Relaxed structures: ZnSe/Hg0.375Zn0.625S0.6875Se0.3125 on GaAs(001)

Each layer is strained to the substrate's lattice, and an alloy is one quasirandom cell.

Bulk Hg0.375Zn0.625S0.6875Se0.3125, strained in its (001) plane (6 Hg, 11 S, 5 Se and 10 Zn atoms), relaxed in r2SCAN+rVV10:
32
Lattice="7.9917 0 0 0 7.9917 0 0 0 11.3001" pbc="T T T"
Zn 4.009 4.024 0.515
Zn 7.987 4.092 0.557
Hg 7.943 7.928 0.628
Zn 4.048 7.957 0.572
Se 5.99 4.135 1.94
Se 2.007 4.158 1.923
S 5.841 7.834 2.071
Se 2.135 7.87 2.087
Hg 5.988 1.977 3.412
Hg 1.98 2.079 3.49
Zn 5.956 6.006 3.532
Zn 2.023 5.957 3.593
S 7.976 5.989 4.768
S 4.004 5.827 4.889
S 7.96 1.99 5.016
Se 4.01 2.108 5.156
Hg 3.989 7.822 6.442
Zn 4.007 4.116 6.502
Hg 7.989 4.05 6.495
Hg 0.007 7.912 6.469
S 2.139 4.04 7.908
S 5.857 4.042 7.91
S 2.008 7.967 8.048
S 5.984 7.966 8.037
Zn 2.122 2.029 9.184
Zn 5.894 2.03 9.163
Zn 5.959 5.971 9.242
Zn 2.031 5.971 9.258
Se 0.002 2.116 10.445
S 7.985 5.877 10.401
S 4.004 6.005 10.548
S 4.016 1.989 10.6

A superlattice of the two layers (9 Hg, 15 S, 33 Se and 39 Zn atoms), relaxed in r2SCAN:
96
Lattice="7.9917 0 0 0 7.9917 0 0 0 33.883" pbc="T T T"
Zn 4.009 4.13 0.75
Zn 7.967 4.053 0.657
Zn 3.982 7.895 0.738
Zn 7.974 7.955 0.664
Se 1.969 4.049 2.092
Se 6.011 4.051 2.127
Se 1.964 7.963 2.106
Se 5.997 7.963 2.113
Zn 1.977 2.017 3.459
Zn 5.98 2.008 3.473
Zn 1.969 6.001 3.547
Zn 6.002 6.012 3.562
Se 3.975 2.005 4.883
Se 7.978 2.005 4.891
Se 3.981 5.999 4.934
Se 7.984 5.999 4.965
Zn 3.971 0.021 6.316
Zn 7.971 0.027 6.325
Zn 3.973 3.986 6.319
Zn 7.971 3.978 6.33
Se 1.976 0.004 7.728
Se 5.972 0.003 7.726
Se 1.979 3.99 7.734
Se 5.972 3.99 7.732
Zn 1.974 1.992 9.134
Zn 5.979 1.993 9.135
Zn 1.974 5.995 9.135
Zn 5.98 5.994 9.136
Se 3.977 1.98 10.524
Se 7.976 1.991 10.545
Se 3.977 5.994 10.539
Se 7.976 5.988 10.559
Zn 3.986 0.001 11.949
Zn 3.976 3.975 11.913
Zn 7.983 0.002 11.961
Zn 7.989 3.979 11.964
Se 5.96 3.964 13.329
Se 1.997 0.004 13.366
Se 5.979 0.015 13.361
Se 2.014 3.957 13.356
Zn 2.03 5.974 14.73
Zn 5.963 5.971 14.703
Zn 2.028 1.978 14.809
Zn 5.966 2.004 14.792
Se 7.984 5.902 16.039
Se 7.987 2.074 16.162
Se 4.01 5.999 16.159
Se 4.01 1.953 16.273
Zn 0.004 4.044 17.585
Zn 4.014 4.019 17.588
Zn 4.071 7.919 17.681
Hg 7.959 7.934 17.715
Se 2.002 4.149 18.971
Se 6.01 4.124 18.988
S 5.865 7.815 19.16
Se 2.147 7.855 19.169
Hg 5.991 1.976 20.48
Hg 1.988 2.081 20.554
Zn 5.976 5.978 20.604
Zn 2.024 5.936 20.658
S 7.988 5.975 21.846
S 4.013 5.815 21.945
S 7.97 1.981 22.075
Se 4.018 2.103 22.214
Hg 4.005 7.814 23.495
Hg 0.024 7.911 23.538
Hg 0.013 4.031 23.565
Zn 4.019 4.107 23.558
S 2.159 4.037 24.965
S 5.865 4.039 24.964
S 2.03 7.97 25.107
S 5.995 7.97 25.096
Zn 2.14 2.032 26.247
Zn 5.903 2.035 26.225
Zn 2.055 5.97 26.308
Zn 5.967 5.969 26.292
S 0.009 5.87 27.433
Se 0.015 2.141 27.491
S 4.02 6.003 27.606
S 4.03 1.997 27.664
Zn 4.023 4.03 28.89
Zn 0.015 4.109 28.915
Hg 7.964 7.935 28.925
Zn 4.07 7.96 28.925
Se 2.017 4.176 30.295
Se 6.011 4.156 30.306
S 5.884 7.838 30.389
Se 2.132 7.875 30.404
Hg 6.024 1.974 31.737
Hg 1.94 2.072 31.818
Zn 2.018 5.995 31.945
Zn 5.972 6.039 31.885
S 4.008 6.005 33.224
S 7.977 6.011 33.178
Se 4.011 2.018 33.431
S 7.958 2.005 33.407
